Relaxed point defects in Hf3Sn2O8 (P21/c)

Each is one defect in a periodic cell, named by the atoms that it adds and removes. Nearby atoms may have rearranged, and its site needn't be the most stable one. Unless it was free, the lattice is the bulk crystal's, which may come from another functional.

N in place of one O atom (Hf48NO127Sn32, charge -1), loosely relaxed in r2SCAN+rVV10:
208
Lattice="-1.0389 0 10.5237 -0.5194 -10.4169 5.2619 25.0206 0 0.0134" pbc="T T T"
O 4.608 -0.872 0.514
O 24.579 -0.855 0.866
O 19.554 -0.871 1.184
Hf 3.497 -2.391 1.295
Sn 13.547 -2.548 1.443
Hf 23.473 -2.386 1.636
O 0.18 -3.459 1.778
Hf 18.426 -2.407 1.976
O 7.099 -1.297 2.044
O 20.154 -3.475 2.13
O 7.523 -3.944 2.2
O 2.001 -1.258 2.372
O 2.513 -3.949 2.565
O 12.099 -1.396 2.582
O 12.39 -3.966 2.652
O 21.987 -1.26 2.711
O 22.5 -3.952 2.903
O 4.348 -1.733 3.144
O 16.975 -1.268 3.074
O 17.406 -3.913 3.226
Hf 6.075 -2.804 3.296
O 24.319 -1.751 3.497
Sn 8.356 -5.356 3.561
Hf 1.027 -2.823 3.639
Sn 8.363 -0.14 3.559
O 19.297 -6.941 3.817
Sn 10.94 -2.704 3.816
O 19.295 -1.734 3.815
Hf 3.238 -5.423 3.928
Hf 3.238 -0.215 3.927
Hf 21.004 -2.819 3.979
Sn 13.272 -0.045 4.002
Sn 13.276 -5.321 4.098
O 4.946 -4.338 4.091
Sn 15.878 -7.955 4.343
Hf 23.214 -5.428 4.268
Sn 15.873 -2.743 4.337
Hf 23.214 -0.219 4.267
O -0.079 -4.355 4.409
Hf 18.167 -5.404 4.609
Hf 18.167 -0.201 4.609
O 6.84 -6.521 4.682
O 6.842 -1.31 4.674
O 7.274 -9.08 4.831
O 19.896 -4.338 4.761
O 7.273 -3.875 4.83
O 1.741 -6.556 5.003
O 1.74 -1.347 5.002
O 2.254 -9.073 5.195
O 12.162 -9.103 5.22
O 2.253 -3.864 5.195
O 11.816 -1.3 5.215
O 21.728 -6.554 5.343
O 11.808 -6.509 5.275
O 12.127 -3.906 5.283
O 21.727 -1.345 5.342
O 22.24 -9.07 5.535
O 22.241 -3.862 5.534
O 16.707 -6.541 5.707
O 16.708 -1.337 5.704
O 4.087 -6.08 5.776
O 4.086 -0.872 5.775
Hf 5.815 -10.219 5.926
O 17.144 -9.106 5.86
Hf 5.814 -5.01 5.929
O 17.146 -3.899 5.859
O 24.06 -6.063 6.129
O 24.059 -0.854 6.128
Sn 8.103 -7.675 6.202
Sn 8.094 -2.46 6.198
Hf 0.767 -10.198 6.27
Hf 0.767 -4.99 6.27
O 19.035 -6.08 6.446
O 19.034 -0.871 6.445
Sn 10.719 -10.309 6.478
Sn 10.676 -5.108 6.482
Hf 20.743 -10.203 6.61
Hf 2.978 -7.599 6.558
Hf 20.744 -4.995 6.61
Hf 2.977 -2.391 6.558
O 4.687 -8.684 6.721
O 4.682 -3.479 6.722
Sn 13.021 -2.491 6.668
Sn 12.998 -7.772 6.758
Hf 22.954 -7.595 6.899
Hf 22.954 -2.386 6.898
Sn 15.621 -10.273 6.974
O -0.339 -8.667 7.04
Sn 15.613 -5.07 6.971
O -0.339 -3.459 7.04
Hf 17.907 -7.612 7.239
Hf 17.907 -2.41 7.237
O 6.579 -6.504 7.31
O 6.568 -1.298 7.303
O 19.633 -8.685 7.393
O 19.636 -3.476 7.392
O 7.005 -9.149 7.46
O 7.005 -3.939 7.459
O 1.482 -6.467 7.634
O 1.48 -1.258 7.634
O 1.994 -9.158 7.826
O 1.993 -3.949 7.826
N 11.806 -9.116 7.908
O 11.575 -6.42 7.914
O 11.871 -3.85 7.913
O 11.602 -1.272 7.857
O 21.467 -6.469 7.973
O 21.467 -1.26 7.973
O 21.979 -9.16 8.166
O 21.981 -3.952 8.165
O 16.454 -6.475 8.338
O 16.458 -1.268 8.335
O 3.828 -6.942 8.407
O 3.827 -1.734 8.407
O 16.881 -9.121 8.49
O 16.888 -3.912 8.493
Hf 5.555 -8.011 8.561
Hf 5.556 -2.803 8.559
O 23.8 -6.959 8.759
Sn 7.847 -5.35 8.827
O 23.8 -1.75 8.759
Sn 7.849 -0.138 8.826
Hf 0.507 -8.032 8.901
Hf 0.507 -2.823 8.901
Sn 10.457 -7.922 9.089
O 18.775 -6.942 9.078
Sn 10.446 -2.644 9.097
O 18.777 -1.733 9.078
Hf 20.483 -8.027 9.242
Hf 2.718 -5.423 9.189
Hf 20.484 -2.819 9.241
Hf 2.718 -0.215 9.189
Sn 12.774 -5.265 9.321
Sn 12.798 -0.062 9.31
O 4.426 -9.546 9.353
O 4.425 -4.339 9.351
Hf 22.694 -5.428 9.53
Hf 22.694 -0.219 9.53
Sn 15.36 -7.956 9.601
Sn 15.365 -2.743 9.597
O -0.599 -9.563 9.671
O -0.599 -4.355 9.671
O 6.326 -6.522 9.942
Hf 17.647 -5.407 9.87
O 6.327 -1.309 9.939
Hf 17.649 -0.199 9.868
O 19.374 -9.547 10.022
O 19.375 -4.339 10.023
O 6.755 -9.086 10.093
O 6.749 -3.874 10.092
O 1.22 -6.556 10.264
O 1.222 -1.347 10.264
O 1.733 -9.073 10.456
O 11.4 -6.521 10.539
O 1.733 -3.864 10.457
O 11.585 -3.907 10.541
O 11.403 -1.29 10.494
O 11.629 -9.128 10.61
O 21.207 -6.554 10.604
O 21.208 -1.345 10.604
O 21.719 -9.071 10.797
O 21.72 -3.862 10.797
O 16.188 -6.544 10.967
O 3.566 -6.08 11.037
O 16.189 -1.333 10.967
O 16.624 -9.105 11.119
O 16.618 -3.897 11.119
Hf 5.294 -10.218 11.191
Hf 5.294 -5.01 11.19
O 23.54 -6.063 11.39
Hf 0.247 -10.198 11.532
Sn 7.589 -7.675 11.459
Hf 0.247 -4.99 11.532
Sn 7.586 -2.464 11.458
Sn 10.166 -10.323 11.708
O 18.514 -6.079 11.709
Sn 10.186 -5.17 11.728
Hf 2.457 -7.599 11.819
Hf 20.223 -10.203 11.872
Hf 20.223 -4.995 11.872
O 4.162 -8.685 11.983
Sn 12.536 -7.754 11.983
O 4.165 -3.477 11.982
Sn 15.099 -10.276 12.231
Hf 22.434 -7.595 12.16
Sn 15.103 -5.068 12.237
O -0.859 -8.667 12.302
Hf 17.387 -7.615 12.503
O 6.048 -6.503 12.572
O 6.482 -9.15 12.722
O 19.115 -8.684 12.654
O 0.96 -6.466 12.896
O 1.473 -9.158 13.088
O 11.33 -9.116 13.173
O 11.081 -6.544 13.165
O 20.948 -6.469 13.234
O 21.461 -9.16 13.427
O 15.938 -6.475 13.601
O 3.305 -6.943 13.669
O 16.37 -9.122 13.753
Hf 5.035 -8.011 13.82
O 23.28 -6.959 14.021
Hf -0.012 -8.031 14.163
Sn 9.906 -7.908 14.374
Hf 19.965 -8.026 14.504
O 3.908 -9.547 14.614
O -1.118 -9.563 14.933
O 18.856 -9.547 15.284
